Relaxed structures: P-421m BaS3(100) on C2/c SrSiO3(10-1)

3 cells of BaS3(100) on 1 of SrSiO3(10-1), with [010] along [010]; the film is strained by +4.8% and +3.6% in the plane and −3.5% along its normal. The learned potential PET-MAD placed the film on the substrate, for up to three pairs of terminations. DFT then relaxed up to 6 Å on each side of the interface, with the rest of the substrate held and the rest of the film rigid, and the same atoms of each slab alone.

The interface (18 Ba, 72 O, 54 S, 24 Si and 24 Sr atoms), relaxed in r2SCAN+rVV10:
192
Lattice="7.1194 0 0 0 13.0894 0 0 0 51.84" pbc="T T F"
O 2.652 4.014 6.504
O 0.899 10.55 6.503
Sr 1.597 2.084 7.494
Sr 1.968 8.631 7.494
Si 3.199 4.836 7.72
Si 0.361 11.38 7.719
O 4.858 4.779 7.943
O 5.822 11.328 7.947
O 0.72 12.918 8.048
O 2.848 6.376 8.053
O 6.605 2.725 8.186
O 4.081 9.27 8.18
Si 5.866 3.917 8.928
Si 4.815 10.461 8.927
Sr 5.453 0.608 9.066
O 2.6 3.989 9.079
Sr 5.224 7.15 9.065
O 0.963 10.532 9.076
O 2.925 1.468 9.677
O 0.639 8.012 9.674
O 6.627 5.027 9.796
O 4.05 11.567 9.797
O 4.903 3.101 10.036
O 5.778 9.644 10.034
Si 3.258 2.953 10.19
Si 0.304 9.496 10.188
Sr 1.66 5.887 10.496
Sr 1.899 12.432 10.496
O 6.477 0.153 11.155
O 4.201 6.697 11.155
O 2.894 3.55 11.619
O 0.666 10.095 11.617
Sr 5.401 4.478 12.205
Sr 5.278 11.023 12.205
Si 6.816 0.875 12.53
Si 3.863 7.42 12.53
O 1.352 0.754 12.715
O 2.208 7.298 12.715
O 6.443 2.378 12.909
O 0.46 5.364 12.871
O 4.236 8.922 12.909
O 3.1 11.909 12.871
Sr 1.78 3.199 13.749
Si 1.192 6.471 13.749
O 4.501 6.471 13.749
Sr 1.78 9.743 13.749
Si 2.368 13.016 13.749
O 6.178 13.016 13.749
O 3.1 1.034 14.628
O 4.236 4.02 14.59
O 0.46 7.578 14.628
O 6.443 10.565 14.59
O 2.208 5.644 14.784
O 1.352 12.189 14.784
Si 3.863 5.522 14.968
Si 6.816 12.067 14.968
Sr 5.278 1.92 15.294
Sr 5.401 8.464 15.294
O 0.657 2.791 15.908
O 2.903 9.335 15.908
O 4.216 6.254 16.342
O 6.463 12.799 16.342
Sr 1.841 0.581 16.956
Sr 1.718 7.125 16.956
Si 0.303 3.523 17.282
Si 3.256 10.068 17.282
O 5.767 3.401 17.466
O 4.912 9.946 17.466
O 4.02 1.466 17.622
O 6.659 8.011 17.622
O 0.676 5.025 17.66
O 2.884 11.57 17.66
O 0.942 2.574 18.501
Si 4.751 2.574 18.501
Sr 5.34 5.846 18.501
O 2.618 9.118 18.501
Si 5.928 9.118 18.501
Sr 5.34 12.391 18.501
O 0.676 0.122 19.341
O 2.884 6.667 19.341
O 4.02 3.681 19.379
O 6.659 10.226 19.379
O 5.767 1.747 19.535
O 4.912 8.291 19.535
Si 0.303 1.625 19.72
Si 3.256 8.169 19.72
Sr 1.737 11.114 20.01
Sr 1.815 4.587 20.093
O 6.55 5.575 20.586
O 4.388 12.024 20.709
O 0.645 2.374 21.082
O 2.931 8.873 21.117
Sr 5.462 9.791 21.612
Sr 5.135 3.097 21.791
Si 6.8 6.174 22.037
O 2.27 12.48 22.105
Si 3.925 12.611 22.124
O 0.515 10.532 22.228
O 1.323 6.054 22.331
O 6.411 7.668 22.495
O 2.921 4.011 22.621
O 4.218 0.988 22.683
O 6.076 5.155 23.11
Si 1.165 11.711 23.091
Sr 1.603 1.889 23.229
O 4.481 11.482 23.24
Sr 1.771 8.482 23.268
Si 2.189 5.17 23.462
O 0.291 12.905 23.626
O 6.29 2.708 24.001
O 2.12 10.894 24.159
O 3.045 6.231 24.298
Si 6.507 4.226 24.467
O 1.06 4.461 24.469
Si 3.715 10.869 24.591
Sr 5.263 7.164 24.718
O 3.997 9.289 24.748
Sr 5.734 0.508 25.021
O 5.533 4.851 25.566
O 4.037 11.851 25.799
S 0.913 7.26 26.073
S 1.322 1.744 26.321
S 0.683 11.148 26.466
Ba 3.321 4.606 26.908
S 0.176 3.184 27.287
S 6.669 8.219 27.344
Ba 3.132 9.014 27.557
S 6.684 12.192 27.808
Ba 3.061 12.901 27.931
S 5.545 2.431 28.133
S 5.422 6.848 28.349
S 5.399 10.997 28.929
S 1.951 6.372 29.453
S 1.881 2.136 29.664
S 1.775 10.668 29.775
Ba 6.736 4.335 30.704
S 3.214 5.279 30.718
Ba 6.631 8.638 30.827
S 3.028 0.956 30.933
S 3.138 9.575 30.903
Ba 6.696 13.064 30.943
S 4.419 2.022 32.029
S 4.419 6.385 32.029
S 4.419 10.748 32.029
S 0.848 2.293 32.976
S 0.848 6.656 32.976
S 0.848 11.019 32.976
S 6.699 3.395 34.185
Ba 3.147 4.313 34.16
S 6.699 7.758 34.185
Ba 3.147 8.677 34.16
S 6.699 12.121 34.185
Ba 3.147 13.04 34.16
S 5.4 2.247 35.341
S 5.4 6.61 35.341
S 5.4 10.973 35.341
S 1.855 1.978 36.288
S 1.855 6.341 36.288
S 1.855 10.705 36.288
S 3.125 0.873 37.493
Ba 6.679 4.321 37.474
S 3.125 5.236 37.493
Ba 6.679 8.684 37.474
S 3.125 9.599 37.493
Ba 6.679 13.047 37.474
S 4.419 2.022 38.654
S 4.419 6.385 38.654
S 4.419 10.748 38.654
S 0.848 2.293 39.601
S 0.848 6.656 39.601
S 0.848 11.019 39.601
S 6.665 3.421 40.739
S 6.665 7.785 40.739
S 6.665 12.148 40.739
Ba 3.083 0.022 40.833
Ba 3.083 4.386 40.833
Ba 3.083 8.749 40.833
S 5.379 2.294 41.923
S 5.379 6.657 41.923
S 5.379 11.02 41.923
S 1.938 2.077 43.104
S 1.938 6.441 43.104
S 1.938 10.804 43.104
Ba 6.582 0.007 43.912
Ba 6.582 4.37 43.912
Ba 6.582 8.734 43.912
S 3.321 0.973 44.27
S 3.321 5.336 44.27
S 3.321 9.699 44.27
S 4.688 2.087 45.337
S 4.688 6.45 45.337
S 4.688 10.813 45.337

The strained slab of P-421m BaS3(100) alone (18 Ba and 54 S atoms), relaxed in r2SCAN+rVV10:
72
Lattice="7.1194 0 0 0 13.0894 0 0 0 33.6" pbc="T T F"
S 1.11 2.219 7.269
S 1.109 6.582 7.269
S 1.109 10.945 7.27
S 6.884 3.344 8.355
S 6.883 7.708 8.356
S 6.884 12.073 8.356
Ba 3.015 4.304 8.684
Ba 3.015 8.667 8.685
Ba 3.015 13.03 8.685
S 5.498 2.24 9.524
S 5.498 6.603 9.524
S 5.499 10.966 9.523
S 1.817 2.002 10.678
S 1.817 6.366 10.678
S 1.817 10.729 10.678
Ba 6.634 4.276 11.766
Ba 6.634 8.639 11.766
Ba 6.634 13.002 11.766
S 3.107 0.89 11.871
S 3.107 5.253 11.871
S 3.107 9.616 11.871
S 4.408 2.021 13.014
S 4.408 6.384 13.014
S 4.408 10.747 13.014
S 0.837 2.292 13.961
S 0.837 6.655 13.961
S 0.837 11.018 13.961
Ba 3.136 4.312 15.145
Ba 3.136 8.675 15.145
Ba 3.136 13.038 15.145
S 6.688 3.394 15.17
S 6.688 7.757 15.17
S 6.688 12.12 15.17
S 5.389 2.246 16.326
S 5.389 6.609 16.326
S 5.389 10.972 16.326
S 1.844 1.977 17.273
S 1.844 6.34 17.273
S 1.844 10.704 17.273
S 3.114 0.872 18.478
Ba 6.668 4.319 18.459
S 3.114 5.235 18.478
Ba 6.668 8.682 18.459
S 3.114 9.598 18.478
Ba 6.668 13.046 18.459
S 4.408 2.021 19.639
S 4.408 6.384 19.639
S 4.408 10.747 19.639
S 0.837 2.292 20.586
S 0.837 6.655 20.586
S 0.837 11.018 20.586
S 6.654 3.42 21.724
S 6.654 7.783 21.724
S 6.654 12.146 21.724
Ba 3.072 0.021 21.818
Ba 3.072 4.384 21.818
Ba 3.072 8.748 21.818
S 5.368 2.292 22.908
S 5.368 6.656 22.908
S 5.368 11.019 22.908
S 1.927 2.076 24.089
S 1.927 6.439 24.089
S 1.927 10.803 24.089
Ba 6.571 0.006 24.897
Ba 6.571 4.369 24.897
Ba 6.571 8.732 24.897
S 3.31 0.972 25.255
S 3.31 5.335 25.255
S 3.31 9.698 25.255
S 4.677 2.085 26.322
S 4.677 6.449 26.322
S 4.677 10.812 26.322
